Relaxed crystal structures

LiSbSe2 (C2/c), relaxed in r2SCAN:
{"group": "C2/c", "cell": {"a": 8.128, "b": 8.292, "c": 7.073, "beta": 125.2}, "sites": [["Li", "4e", 0, 0.6268, 0.25], ["Sb", "4e", 0, 0.1493, 0.25], ["Se", "8f", 0.2415, 0.356, 0.2486]]}

InSbSe2 (R-3m), relaxed in r2SCAN:
{"group": "R-3m", "cell": {"a": 4.2, "c": 21.496}, "sites": [["In", "3a", 0, 0, 0], ["Sb", "3b", 0, 0, 0.5], ["Se", "6c", 0, 0, 0.2429]]}

InSbSe2 (R3m), relaxed in r2SCAN:
{"group": "R3m", "cell": {"a": 4.093, "c": 24.052}, "sites": [["Sb", "3a", 0, 0, 0], ["In", "3a", 0, 0, 0.1811], ["Se", "3a", 0, 0, 0.3969], ["Se", "3a", 0, 0, 0.5899]]}
